Relaxed structures: Pnnm CaBr2(010) on P63/mmc MoSe2(0001)

4 cells of CaBr2(010) on 12 of MoSe2(0001), with [100] along [11-20]; the film is strained by +0.4% and −0.8% in the plane and +0.2% along its normal. The learned potential PET-MAD placed the film on the substrate, for up to three pairs of terminations. DFT then relaxed up to 6 Å on each side of the interface, with the rest of the substrate held and the rest of the film rigid, and the same atoms of each slab alone.

The interface (48 Br, 24 Ca, 48 Mo and 96 Se atoms), relaxed in r2SCAN+rVV10:
216
Lattice="-6.6199 0 0 0 -17.1991 0 0 0 60.48" pbc="T T F"
Se -4.96 -16.244 7.289
Se -1.65 -16.244 7.289
Se -6.615 -13.377 7.289
Se -3.305 -13.377 7.289
Se -4.96 -10.511 7.289
Se -1.65 -10.511 7.289
Se -6.615 -7.644 7.289
Se -3.305 -7.644 7.289
Se -4.96 -4.778 7.289
Se -1.65 -4.778 7.289
Se -6.615 -1.911 7.289
Se -3.305 -1.911 7.289
Mo -6.617 -15.289 8.944
Mo -3.307 -15.289 8.944
Mo -4.962 -12.422 8.944
Mo -1.652 -12.422 8.944
Mo -6.617 -9.556 8.944
Mo -3.307 -9.556 8.944
Mo -4.962 -6.689 8.944
Mo -1.652 -6.689 8.944
Mo -6.617 -3.823 8.944
Mo -3.307 -3.823 8.944
Mo -4.962 -0.956 8.944
Mo -1.652 -0.956 8.944
Se -4.962 -16.245 10.593
Se -1.653 -16.245 10.593
Se -6.617 -13.379 10.593
Se -3.307 -13.379 10.593
Se -4.962 -10.512 10.593
Se -1.653 -10.512 10.593
Se -6.617 -7.646 10.593
Se -3.307 -7.646 10.593
Se -4.962 -4.779 10.593
Se -1.653 -4.779 10.593
Se -6.617 -1.913 10.593
Se -3.307 -1.913 10.593
Se -3.31 -15.288 13.878
Se 0 -15.288 13.878
Se -4.965 -12.422 13.878
Se -1.655 -12.422 13.878
Se -3.31 -9.555 13.878
Se 0 -9.555 13.878
Se -4.965 -6.689 13.878
Se -1.655 -6.689 13.878
Se -3.31 -3.822 13.878
Se 0 -3.822 13.878
Se -4.965 -0.956 13.878
Se -1.655 -0.956 13.878
Mo -4.965 -16.244 15.537
Mo -1.655 -16.244 15.537
Mo -3.31 -13.377 15.537
Mo 0 -13.377 15.537
Mo -4.965 -10.511 15.537
Mo -1.655 -10.511 15.537
Mo -3.31 -7.644 15.537
Mo 0 -7.644 15.537
Mo -4.965 -4.777 15.537
Mo -1.655 -4.777 15.537
Mo -3.31 -1.911 15.537
Mo 0 -1.911 15.537
Se -3.31 -15.288 17.196
Se 0 -15.288 17.196
Se -4.965 -12.422 17.196
Se -1.655 -12.422 17.196
Se -3.31 -9.555 17.196
Se 0 -9.555 17.196
Se -4.965 -6.689 17.196
Se -1.655 -6.689 17.196
Se -3.31 -3.822 17.196
Se 0 -3.822 17.196
Se -4.965 -0.956 17.196
Se -1.655 -0.956 17.196
Se -4.965 -16.244 20.441
Se -1.655 -16.244 20.441
Se -3.31 -13.377 20.441
Se 0 -13.377 20.441
Se -4.965 -10.511 20.441
Se -1.655 -10.511 20.441
Se -3.31 -7.644 20.441
Se 0 -7.644 20.441
Se -4.965 -4.777 20.441
Se -1.655 -4.777 20.441
Se -3.31 -1.911 20.441
Se 0 -1.911 20.441
Mo -3.31 -15.288 22.1
Mo 0 -15.288 22.1
Mo -4.965 -12.422 22.1
Mo -1.655 -12.422 22.1
Mo -3.31 -9.555 22.1
Mo 0 -9.555 22.1
Mo -4.965 -6.689 22.1
Mo -1.655 -6.689 22.1
Mo -3.31 -3.822 22.1
Mo 0 -3.822 22.1
Mo -4.965 -0.956 22.1
Mo -1.655 -0.956 22.1
Se -4.965 -16.244 23.759
Se -1.655 -16.244 23.759
Se -3.31 -13.377 23.759
Se 0 -13.377 23.759
Se -4.965 -10.511 23.759
Se -1.655 -10.511 23.759
Se -3.31 -7.644 23.759
Se 0 -7.644 23.759
Se -4.965 -4.777 23.759
Se -1.655 -4.777 23.759
Se -3.31 -1.911 23.759
Se 0 -1.911 23.759
Se -6.614 -15.28 27.02
Se -3.305 -15.28 27.021
Se -4.96 -12.404 27.014
Se -1.649 -12.402 27.019
Se -6.614 -9.542 27.03
Se -3.304 -9.543 27.033
Se -4.96 -6.677 27.02
Se -1.649 -6.683 27.023
Se -6.616 -3.803 27.014
Se -3.303 -3.804 27.016
Se -4.96 -0.941 27.03
Se -1.65 -0.944 27.028
Mo -4.961 -16.227 28.686
Mo -1.648 -16.231 28.68
Mo -6.616 -13.366 28.67
Mo -3.303 -13.364 28.669
Mo -4.961 -10.498 28.686
Mo -1.648 -10.498 28.688
Mo -6.614 -7.63 28.684
Mo -3.306 -7.629 28.684
Mo -4.961 -4.758 28.669
Mo -1.648 -4.767 28.669
Mo -6.616 -1.899 28.685
Mo -3.304 -1.899 28.684
Se -6.619 -15.269 30.335
Se -3.299 -15.268 30.334
Se -4.959 -12.422 30.315
Se -1.649 -12.415 30.337
Se -6.613 -9.541 30.348
Se -3.305 -9.542 30.347
Se -4.96 -6.658 30.321
Se -1.65 -6.671 30.341
Se -3.298 -3.817 30.328
Se 0 -3.815 30.33
Se -4.96 -0.942 30.339
Se -1.651 -0.942 30.346
Br -5.027 -16.108 33.616
Br -5.027 -3.196 33.61
Br -5.075 -11.763 33.746
Br -5.063 -7.554 33.718
Ca -3.727 -13.954 34.846
Ca -3.732 -5.359 34.835
Ca -3.707 -1.054 34.838
Ca -3.677 -9.655 34.914
Br -1.925 -16.1 35.734
Br -1.904 -11.831 35.741
Br -1.907 -7.477 35.74
Br -1.931 -3.214 35.734
Br -5.328 -13.966 37.187
Br -5.327 -9.654 37.218
Br -5.331 -5.348 37.179
Br -5.344 -1.057 37.161
Ca -0.367 -16.107 38.168
Ca -0.359 -11.81 38.173
Ca -0.362 -7.5 38.174
Ca -0.368 -3.205 38.166
Br -1.87 -13.955 39.374
Br -1.87 -9.655 39.374
Br -1.87 -5.355 39.374
Br -1.87 -1.056 39.374
Br -5.185 -16.111 40.428
Br -5.185 -11.812 40.428
Br -5.185 -7.512 40.428
Br -5.185 -3.212 40.428
Ca -3.683 -13.96 41.628
Ca -3.683 -9.66 41.628
Ca -3.683 -5.361 41.628
Ca -3.683 -1.061 41.628
Br -2.182 -16.108 42.828
Br -2.182 -11.809 42.828
Br -2.182 -7.509 42.828
Br -2.182 -3.209 42.828
Br -5.495 -13.952 43.88
Br -5.495 -9.652 43.88
Br -5.495 -5.352 43.88
Br -5.495 -1.053 43.88
Ca -0.372 -16.103 45.083
Ca -0.372 -11.803 45.083
Ca -0.372 -7.504 45.083
Ca -0.372 -3.204 45.083
Br -1.87 -13.955 46.286
Br -1.87 -9.655 46.286
Br -1.87 -5.355 46.286
Br -1.87 -1.056 46.286
Br -5.185 -16.111 47.34
Br -5.185 -11.812 47.34
Br -5.185 -7.512 47.34
Br -5.185 -3.212 47.34
Ca -3.677 -13.962 48.531
Ca -3.677 -9.662 48.531
Ca -3.677 -5.363 48.531
Ca -3.677 -1.063 48.531
Br -2.054 -16.112 49.562
Br -2.054 -11.812 49.562
Br -2.054 -7.512 49.562
Br -2.054 -3.212 49.562
Br -5.277 -13.962 50.928
Br -5.277 -9.662 50.928
Br -5.277 -5.362 50.928
Br -5.277 -1.063 50.928
Ca -0.416 -16.11 51.889
Ca -0.416 -11.81 51.889
Ca -0.416 -7.51 51.889
Ca -0.416 -3.21 51.889
Br -1.627 -13.961 53.211
Br -1.627 -9.661 53.211
Br -1.627 -5.361 53.211
Br -1.627 -1.061 53.211

The strained slab of Pnnm CaBr2(010) alone (48 Br and 24 Ca atoms), relaxed in r2SCAN+rVV10:
72
Lattice="-6.6199 0 0 0 -17.1991 0 0 0 33.6" pbc="T T F"
Br -4.948 -16.108 6.945
Br -4.961 -11.806 6.949
Br -4.96 -7.506 6.946
Br -4.951 -3.207 6.944
Ca -3.74 -13.954 8.267
Ca -3.74 -9.655 8.269
Ca -3.74 -5.357 8.268
Ca -3.733 -1.057 8.27
Br -1.973 -16.103 9.22
Br -1.974 -11.804 9.218
Br -1.974 -7.507 9.219
Br -1.974 -3.211 9.222
Br -5.372 -13.956 10.598
Br -5.372 -9.656 10.599
Br -5.374 -5.358 10.597
Br -5.373 -1.057 10.596
Ca -0.379 -16.106 11.623
Ca -0.379 -11.807 11.622
Ca -0.38 -7.506 11.623
Ca -0.378 -3.207 11.623
Br -1.882 -13.955 12.819
Br -1.882 -9.655 12.819
Br -1.882 -5.355 12.819
Br -1.882 -1.056 12.819
Br -5.197 -16.111 13.873
Br -5.197 -11.812 13.873
Br -5.197 -7.512 13.873
Br -5.197 -3.212 13.873
Ca -3.695 -13.96 15.073
Ca -3.695 -9.66 15.073
Ca -3.695 -5.361 15.073
Ca -3.695 -1.061 15.073
Br -2.194 -16.108 16.273
Br -2.194 -11.809 16.273
Br -2.194 -7.509 16.273
Br -2.194 -3.209 16.273
Br -5.508 -13.952 17.325
Br -5.508 -9.652 17.325
Br -5.508 -5.352 17.325
Br -5.508 -1.053 17.325
Ca -0.385 -16.103 18.528
Ca -0.385 -11.803 18.528
Ca -0.385 -7.504 18.528
Ca -0.385 -3.204 18.528
Br -1.882 -13.955 19.731
Br -1.882 -9.655 19.731
Br -1.882 -5.355 19.731
Br -1.882 -1.056 19.731
Br -5.197 -16.111 20.785
Br -5.197 -11.812 20.785
Br -5.197 -7.512 20.785
Br -5.197 -3.212 20.785
Ca -3.69 -13.962 21.977
Ca -3.69 -9.662 21.977
Ca -3.69 -5.363 21.977
Ca -3.69 -1.063 21.977
Br -2.067 -16.112 23.007
Br -2.067 -11.812 23.007
Br -2.067 -7.512 23.007
Br -2.067 -3.212 23.007
Br -5.289 -13.962 24.373
Br -5.289 -9.662 24.373
Br -5.289 -5.362 24.373
Br -5.289 -1.063 24.373
Ca -0.428 -16.11 25.334
Ca -0.428 -11.81 25.334
Ca -0.428 -7.51 25.334
Ca -0.428 -3.21 25.334
Br -1.64 -13.961 26.656
Br -1.64 -9.661 26.656
Br -1.64 -5.361 26.656
Br -1.64 -1.061 26.656
